Relaxed surfaces of TaSbGa2O8 (C2/c)

Miller indices refer to the conventional cell with roughly a = 9.2 Å, b = 11.2 Å, c = 5.0 Å, beta = 90.5°. A slab's termination, or an adsorbate's site, needn't be the most stable one. Unless it was free, the lattice is the bulk crystal's, which may come from another functional.

A (010) slab with H added as an adsorbate (8 Ga, 1 H, 32 O, 4 Sb and 4 Ta atoms), relaxed in r2SCAN with the first 30 atoms held:
49
Lattice="4.9776 0 0 0.0487 9.1615 0 0 0 24.8287" pbc="T T F"
O 4.813 1.18 6.222
O 2.733 3.393 6.18
O 4.782 5.768 6.18
O 2.702 7.981 6.222
Ga 1.282 2.341 6.749
Ga 1.256 6.821 6.749
Ta 3.733 0 7.225
Sb 3.758 4.581 7.348
O 2.16 1.063 7.794
O 0.369 3.528 7.811
O 2.169 5.633 7.811
O 0.377 8.099 7.794
O 4.593 1.043 8.97
O 2.876 3.537 8.993
O 4.639 5.625 8.993
O 2.923 8.119 8.97
Sb 1.244 0 9.337
Ta 1.269 4.581 9.479
Ga 3.737 2.22 10.24
Ga 3.779 6.941 10.24
O 2.096 1.235 10.556
O 0.382 3.328 10.571
O 2.156 5.833 10.571
O 0.442 7.927 10.556
O 4.585 1.235 11.773
O 2.871 3.328 11.758
O 4.644 5.833 11.758
O 2.93 7.927 11.773
Ga 1.248 2.22 12.089
Ga 1.29 6.941 12.089
Ta 3.684 4.632 12.868
Sb 3.811 9.143 12.976
O 2.119 5.653 13.323
O 2.126 1.038 13.351
O 0.344 3.512 13.363
O 0.455 8.097 13.371
O 4.656 1.017 14.544
O 2.836 3.486 14.506
O 4.53 5.614 14.549
O 2.942 8.117 14.548
Sb 1.122 4.417 15.025
Ta 1.313 0.04 15.07
Ga 3.713 2.279 15.581
Ga 3.965 6.976 15.635
O 2.325 1.168 16.152
O 0.143 3.216 16.248
O 0.468 7.966 16.169
O 2.798 6.161 16.756
H 2.118 6.749 17.107

A (010) slab with H added as an adsorbate (8 Ga, 1 H, 32 O, 4 Sb and 4 Ta atoms, net moment 1 μB), relaxed in r2SCAN with the first 30 atoms held:
49
Lattice="4.9776 0 0 0.0487 9.1615 0 0 0 24.8287" pbc="T T F"
O 4.813 1.18 6.222
O 2.733 3.393 6.18
O 4.782 5.768 6.18
O 2.702 7.981 6.222
Ga 1.282 2.341 6.749
Ga 1.256 6.821 6.749
Ta 3.733 0 7.225
Sb 3.758 4.581 7.348
O 2.16 1.063 7.794
O 0.369 3.528 7.811
O 2.169 5.633 7.811
O 0.377 8.099 7.794
O 4.593 1.043 8.97
O 2.876 3.537 8.993
O 4.639 5.625 8.993
O 2.923 8.119 8.97
Sb 1.244 0 9.337
Ta 1.269 4.581 9.479
Ga 3.737 2.22 10.24
Ga 3.779 6.941 10.24
O 2.096 1.235 10.556
O 0.382 3.328 10.571
O 2.156 5.833 10.571
O 0.442 7.927 10.556
O 4.585 1.235 11.773
O 2.871 3.328 11.758
O 4.644 5.833 11.758
O 2.93 7.927 11.773
Ga 1.248 2.22 12.089
Ga 1.29 6.941 12.089
Ta 3.68 4.636 12.867
Sb 3.814 9.142 12.976
O 2.13 1.039 13.35
O 2.115 5.651 13.322
O 0.339 3.512 13.362
O 0.457 8.096 13.369
O 4.659 1.017 14.541
O 2.826 3.488 14.507
O 4.533 5.613 14.551
O 2.949 8.115 14.55
Sb 1.113 4.409 15.023
Ta 1.32 0.042 15.069
Ga 3.712 2.278 15.574
Ga 3.977 6.98 15.644
O 2.33 1.17 16.154
O 0.143 3.207 16.244
O 0.478 7.974 16.168
O 2.855 6.174 16.802
H 2.189 6.761 17.176

A (010) slab with H added as an adsorbate (8 Ga, 1 H, 32 O, 4 Sb and 4 Ta atoms), relaxed in r2SCAN with the first 30 atoms held:
49
Lattice="4.9776 0 0 0.0487 9.1615 0 0 0 24.8287" pbc="T T F"
O 4.813 1.18 6.222
O 2.733 3.393 6.18
O 4.782 5.768 6.18
O 2.702 7.981 6.222
Ga 1.282 2.341 6.749
Ga 1.256 6.821 6.749
Ta 3.733 0 7.225
Sb 3.758 4.581 7.348
O 2.16 1.063 7.794
O 0.369 3.528 7.811
O 2.169 5.633 7.811
O 0.377 8.099 7.794
O 4.593 1.043 8.97
O 2.876 3.537 8.993
O 4.639 5.625 8.993
O 2.923 8.119 8.97
Sb 1.244 0 9.337
Ta 1.269 4.581 9.479
Ga 3.737 2.22 10.24
Ga 3.779 6.941 10.24
O 2.096 1.235 10.556
O 0.382 3.328 10.571
O 2.156 5.833 10.571
O 0.442 7.927 10.556
O 4.585 1.235 11.773
O 2.871 3.328 11.758
O 4.644 5.833 11.758
O 2.93 7.927 11.773
Ga 1.248 2.22 12.089
Ga 1.29 6.941 12.089
Ta 3.797 4.566 12.844
Sb 3.769 9.14 12.979
O 2.186 5.658 13.334
O 0.407 3.55 13.387
O 0.467 8.108 13.401
O 2.131 1.184 13.523
O 4.627 5.681 14.523
O 4.576 1.002 14.65
O 2.94 3.633 14.623
O 2.785 8.081 14.615
Sb 1.31 4.727 14.959
Ga 3.078 1.938 15.152
Ta 1.104 8.945 15.206
Ga 3.666 6.792 15.649
O 0.435 3.527 16.246
O 2.005 1.011 16.285
O 2.254 5.821 16.265
O 0.086 7.855 16.294
H 0.919 3.491 17.081

A (010) slab (8 Ga, 32 O, 4 Sb and 4 Ta atoms), relaxed in r2SCAN with the first 30 atoms held:
48
Lattice="4.9776 0 0 0.0487 9.1615 0 0 0 24.8287" pbc="T T F"
O 4.813 1.18 6.222
O 2.733 3.393 6.18
O 4.782 5.768 6.18
O 2.702 7.981 6.222
Ga 1.282 2.341 6.749
Ga 1.256 6.821 6.749
Ta 3.733 0 7.225
Sb 3.758 4.581 7.348
O 2.16 1.063 7.794
O 0.369 3.528 7.811
O 2.169 5.633 7.811
O 0.377 8.099 7.794
O 4.593 1.043 8.97
O 2.876 3.537 8.993
O 4.639 5.625 8.993
O 2.923 8.119 8.97
Sb 1.244 0 9.337
Ta 1.269 4.581 9.479
Ga 3.737 2.22 10.24
Ga 3.779 6.941 10.24
O 2.096 1.235 10.556
O 0.382 3.328 10.571
O 2.156 5.833 10.571
O 0.442 7.927 10.556
O 4.585 1.235 11.773
O 2.871 3.328 11.758
O 4.644 5.833 11.758
O 2.93 7.927 11.773
Ga 1.248 2.22 12.089
Ga 1.29 6.941 12.089
Ta 3.759 4.581 12.85
Sb 3.734 0 12.992
O 0.391 3.539 13.336
O 2.153 5.625 13.335
O 2.106 1.045 13.36
O 0.435 8.119 13.36
O 4.652 1.063 14.535
O 2.863 3.531 14.52
O 4.66 5.633 14.52
O 2.869 8.101 14.538
Sb 1.272 4.582 14.984
Ta 1.247 0.001 15.106
Ga 3.776 2.343 15.582
Ga 3.748 6.822 15.581
O 2.327 1.181 16.107
O 0.217 7.983 16.11
O 0.254 3.389 16.151
O 2.299 5.765 16.155

A (010) slab (8 Ga, 32 O, 4 Sb and 4 Ta atoms), relaxed in HSE06+D4 with the first 30 atoms held:
48
Lattice="4.9776 0 0 0.0487 9.1615 0 0 0 24.8287" pbc="T T F"
O 4.813 1.18 6.222
O 2.733 3.393 6.18
O 4.782 5.768 6.18
O 2.702 7.981 6.222
Ga 1.282 2.341 6.749
Ga 1.256 6.821 6.749
Ta 3.733 0 7.225
Sb 3.758 4.581 7.348
O 2.16 1.063 7.794
O 0.369 3.528 7.811
O 2.169 5.633 7.811
O 0.377 8.099 7.794
O 4.593 1.043 8.97
O 2.876 3.537 8.993
O 4.639 5.625 8.993
O 2.923 8.119 8.97
Sb 1.244 0 9.337
Ta 1.269 4.581 9.479
Ga 3.737 2.22 10.24
Ga 3.779 6.941 10.24
O 2.096 1.235 10.556
O 0.382 3.328 10.571
O 2.156 5.833 10.571
O 0.442 7.927 10.556
O 4.585 1.235 11.773
O 2.871 3.328 11.758
O 4.644 5.833 11.758
O 2.93 7.927 11.773
Ga 1.248 2.22 12.089
Ga 1.29 6.941 12.089
Ta 3.758 4.581 12.832
Sb 3.733 0 12.971
O 2.108 1.035 13.336
O 0.387 3.541 13.314
O 2.15 5.621 13.314
O 0.429 8.126 13.336
O 4.649 1.058 14.501
O 2.854 3.535 14.486
O 4.661 5.626 14.486
O 2.866 8.104 14.501
Sb 1.269 4.581 14.939
Ta 1.244 0 15.066
Ga 3.77 2.341 15.53
Ga 3.745 6.821 15.53
O 2.322 1.181 16.057
O 0.244 3.396 16.092
O 2.293 5.766 16.092
O 0.216 7.981 16.057

A (010) slab with H added as an adsorbate (8 Ga, 1 H, 32 O, 4 Sb and 4 Ta atoms, net moment 1 μB), relaxed in HSE06+D4 with the first 30 atoms held:
49
Lattice="4.9776 0 0 0.0487 9.1615 0 0 0 24.8287" pbc="T T F"
O 4.813 1.18 6.222
O 2.733 3.393 6.18
O 4.782 5.768 6.18
O 2.702 7.981 6.222
Ga 1.282 2.341 6.749
Ga 1.256 6.821 6.749
Ta 3.733 0 7.225
Sb 3.758 4.581 7.348
O 2.16 1.063 7.794
O 0.369 3.528 7.811
O 2.169 5.633 7.811
O 0.377 8.099 7.794
O 4.593 1.043 8.97
O 2.876 3.537 8.993
O 4.639 5.625 8.993
O 2.923 8.119 8.97
Sb 1.244 0 9.337
Ta 1.269 4.581 9.479
Ga 3.737 2.22 10.24
Ga 3.779 6.941 10.24
O 2.096 1.235 10.556
O 0.382 3.328 10.571
O 2.156 5.833 10.571
O 0.442 7.927 10.556
O 4.585 1.235 11.773
O 2.871 3.328 11.758
O 4.644 5.833 11.758
O 2.93 7.927 11.773
Ga 1.248 2.22 12.089
Ga 1.29 6.941 12.089
Ta 3.673 4.641 12.849
Sb 3.814 9.142 12.956
O 2.136 1.035 13.327
O 0.334 3.512 13.337
O 2.113 5.648 13.306
O 0.455 8.107 13.346
O 4.661 1.015 14.506
O 2.824 3.501 14.479
O 4.539 5.609 14.515
O 2.951 8.122 14.516
Ta 1.321 0.042 15.03
Sb 1.107 4.404 14.973
Ga 3.711 2.278 15.524
Ga 3.981 6.981 15.598
O 2.329 1.173 16.103
O 0.478 7.977 16.118
O 0.14 3.212 16.188
O 2.851 6.173 16.737
H 2.202 6.757 17.137
